Relaxed crystal structures

BaCuAl3Si3O12 (P-3), relaxed in r2SCAN:
{"group": "P-3", "cell": {"a": 9.036, "c": 7.933}, "sites": [["Ba", "2d", "1/3", "2/3", 0.0034], ["Cu", "2c", 0, 0, 0.1702], ["Si", "6g", 0.3311, -0.0026, 0.2881], ["Al", "6g", 0.3336, 0.3334, 0.2973], ["O", "6g", 0.2659, 0.1262, 0.2147], ["O", "6g", 0.2027, 0.807, 0.2154], ["O", "6g", 0.5218, 0.0583, 0.2125], ["O", "6g", 0.333, -0.0004, 0.488]]}

LiCdAl3Si3O12 (P-3), relaxed in r2SCAN:
{"group": "P-3", "cell": {"a": 8.815, "c": 7.299}, "sites": [["Cd", "2d", "1/3", "2/3", 0.0025], ["Li", "2c", 0, 0, 0.1853], ["Si", "6g", 0.3333, -0.0006, 0.2709], ["Al", "6g", 0.3362, 0.3354, 0.2784], ["O", "6g", 0.2483, 0.1173, 0.2015], ["O", "6g", 0.214, 0.7989, 0.1914], ["O", "6g", 0.5327, 0.0823, 0.1886], ["O", "6g", 0.3353, -0.0038, 0.488]]}

LiHgAl3Si3O12 (P-3), relaxed in r2SCAN:
{"group": "P-3", "cell": {"a": 8.866, "c": 7.381}, "sites": [["Hg", "2d", "1/3", "2/3", 0.0039], ["Li", "2c", 0, 0, 0.1873], ["Si", "6g", 0.3326, -0.0006, 0.2735], ["Al", "6g", 0.3363, 0.3348, 0.2808], ["O", "6g", 0.2497, 0.118, 0.2046], ["O", "6g", 0.211, 0.8007, 0.195], ["O", "6g", 0.5303, 0.0781, 0.1923], ["O", "6g", 0.3349, -0.0039, 0.4882]]}

Li2CaHgAl6Si6O24 (P-3), relaxed in r2SCAN:
{"group": "P-3", "cell": {"a": 8.853, "c": 14.822}, "sites": [["Hg", "2d", "1/3", "2/3", 0.0018], ["Ca", "2d", "1/3", "2/3", 0.5014], ["Li", "2c", 0, 0, 0.0931], ["Li", "2c", 0, 0, 0.406], ["Si", "6g", 0.3327, 0.9994, 0.1365], ["Al", "6g", 0.3364, 0.3348, 0.1403], ["O", "6g", 0.2495, 0.118, 0.1021], ["O", "6g", 0.2112, 0.8004, 0.0975], ["O", "6g", 0.5306, 0.0784, 0.0961], ["O", "6g", 0.335, 0.9963, 0.2434], ["Si", "6g", 0.6672, 0.0015, 0.3623], ["Al", "6g", 0.6642, 0.6647, 0.3584], ["O", "6g", 0.7493, 0.8816, 0.3969], ["O", "6g", 0.7878, 0.2001, 0.4017], ["O", "6g", 0.4694, 0.9218, 0.4033], ["O", "6g", 0.6649, 0.0039, 0.2554]]}

LiHgAl3Si3O12 (P-1), relaxed in r2SCAN:
{"group": "P-1", "cell": {"a": 9.094, "b": 8.982, "c": 7.452, "alpha": 89.35, "beta": 99.36, "gamma": 119.68}, "sites": [["Hg", "2i", 0.3336, 0.671, 0.0079], ["Li", "2i", 0.8494, 0.928, 0.0909], ["Si", "2i", 0.2959, 0.9802, 0.2608], ["Si", "2i", 0.9689, 0.3108, 0.2733], ["Si", "2i", 0.6339, 0.6436, 0.281], ["Al", "2i", 0.297, 0.3122, 0.2706], ["Al", "2i", 0.634, 0.9907, 0.2918], ["Al", "2i", 0.9701, 0.6552, 0.2784], ["O", "2i", 0.219, 0.1018, 0.1714], ["O", "2i", 0.8244, 0.1117, 0.204], ["O", "2i", 0.8105, 0.7099, 0.1993], ["O", "2i", 0.1568, 0.7805, 0.1913], ["O", "2i", 0.1412, 0.3702, 0.191], ["O", "2i", 0.5623, 0.7761, 0.1957], ["O", "2i", 0.4752, 0.0347, 0.1907], ["O", "2i", 0.8858, 0.4349, 0.1917], ["O", "2i", 0.4904, 0.452, 0.1982], ["O", "2i", 0.3295, 1.0042, 0.4779], ["O", "2i", 0.0007, 0.3392, 0.4889], ["O", "2i", 0.6698, 0.6739, 0.4954]]}

LiHgSi3B3O12 (P-1), relaxed in r2SCAN:
{"group": "P-1", "cell": {"a": 8.372, "b": 8.339, "c": 7.208, "alpha": 88.8, "beta": 98.06, "gamma": 120.14}, "sites": [["Hg", "2i", 0.3262, 0.6651, 0.0089], ["Li", "2i", 0.8281, 0.9231, 0.0753], ["B", "2i", 0.3029, 0.9893, 0.2785], ["B", "2i", 0.9743, 0.3175, 0.2864], ["B", "2i", 0.6386, 0.6483, 0.2899], ["Si", "2i", 0.3036, 0.3198, 0.2925], ["Si", "2i", 0.6378, 0.9963, 0.3022], ["Si", "2i", 0.9754, 0.662, 0.2948], ["O", "2i", 0.2328, 0.1129, 0.198], ["O", "2i", 0.8295, 0.128, 0.2142], ["O", "2i", 0.8129, 0.7096, 0.2113], ["O", "2i", 0.1649, 0.7969, 0.209], ["O", "2i", 0.1459, 0.3743, 0.2115], ["O", "2i", 0.5741, 0.787, 0.2055], ["O", "2i", 0.4801, 0.0435, 0.2088], ["O", "2i", 0.9016, 0.4477, 0.2087], ["O", "2i", 0.4959, 0.4656, 0.2128], ["O", "2i", 0.3321, 0.0048, 0.4789], ["O", "2i", -0.0016, 0.3357, 0.4844], ["O", "2i", 0.6667, 0.6727, 0.4855]]}

LiHgAl3Si3O12 (P63), relaxed in r2SCAN:
{"group": "P6_3", "cell": {"a": 8.748, "c": 8.419}, "sites": [["Li", "2a", 0, 0, 0], ["Hg", "2b", "1/3", "2/3", 0.2441], ["Al", "6c", 0.0216, 0.3447, 0.4949], ["Si", "6c", 0.0181, 0.3383, 0.1133], ["O", "6c", 0.0789, 0.5335, 0.0432], ["O", "6c", 0.0984, 0.3852, 0.2963], ["O", "6c", 0.1185, 0.2489, 0.021], ["O", "6c", 0.1896, 0.7937, 0.6084]]}

LiHgAl3Si3O12 (P-1), relaxed in r2SCAN:
{"group": "P-1", "cell": {"a": 9.776, "b": 8.688, "c": 5.28, "alpha": 86.48, "beta": 110.53, "gamma": 92.3}, "sites": [["Hg", "2i", -0.0026, 0.3169, 0.2676], ["Li", "2i", 0.4982, 0.7571, 0.2413], ["Al", "2i", 0.0069, 0.9091, 0.2558], ["Al", "2i", 0.5167, 0.3839, 0.2203], ["Si", "2i", 0.2867, 0.1068, 0.2403], ["Si", "2i", 0.2977, 0.9319, 0.7653], ["Al", "2i", 0.7768, 0.599, 0.1751], ["Si", "2i", 0.7843, 0.3842, 0.6976], ["O", "2i", 0.1079, 0.0806, 0.1339], ["O", "2i", 0.1174, 0.9329, 0.638], ["O", "2i", 0.5925, 0.5768, 0.1476], ["O", "2i", 0.607, 0.3761, 0.5855], ["O", "2i", 0.3385, 0.2846, 0.2172], ["O", "2i", 0.3752, 0.7678, 0.8346], ["O", "2i", 0.8813, 0.7628, 0.3094], ["O", "2i", 0.8594, 0.2183, 0.7877], ["O", "2i", 0.3518, 1.0091, 0.0581], ["O", "2i", 0.355, 0.0466, 0.5592], ["O", "2i", 0.8429, 0.4821, -0.0236], ["O", "2i", 0.8456, 0.474, 0.4809]]}

LiHgAl3Si3O12 (P-1), relaxed in r2SCAN:
{"group": "P-1", "cell": {"a": 9.559, "b": 8.599, "c": 5.322, "alpha": 89.02, "beta": 109.1, "gamma": 89.58}, "sites": [["Hg", "2i", 0.7755, 0.0453, 0.2537], ["Li", "2i", 0.2348, 0.5248, 0.2282], ["Al", "2i", 0.7511, 0.653, 0.252], ["Al", "2i", 0.2515, 0.164, 0.2502], ["Al", "2i", 0.043, 0.8366, 0.2241], ["Si", "2i", 0.0417, 0.6466, 0.7413], ["Si", "2i", 0.5424, 0.3467, 0.2449], ["Si", "2i", 0.542, 0.1604, 0.7393], ["O", "2i", 0.847, 0.8207, 0.1233], ["O", "2i", 0.8587, 0.6631, 0.6375], ["O", "2i", 0.1164, 0.0222, 0.2858], ["O", "2i", 0.107, 0.4732, 0.7907], ["O", "2i", 0.1137, 0.7261, 0.0273], ["O", "2i", 0.106, 0.7432, 0.5382], ["O", "2i", 0.3615, 0.3366, 0.142], ["O", "2i", 0.361, 0.178, 0.6272], ["O", "2i", 0.6163, 0.5134, 0.292], ["O", "2i", 0.6095, 0.9866, 0.7912], ["O", "2i", 0.5969, 0.2459, 0.0305], ["O", "2i", 0.6057, 0.2559, 0.5346]]}
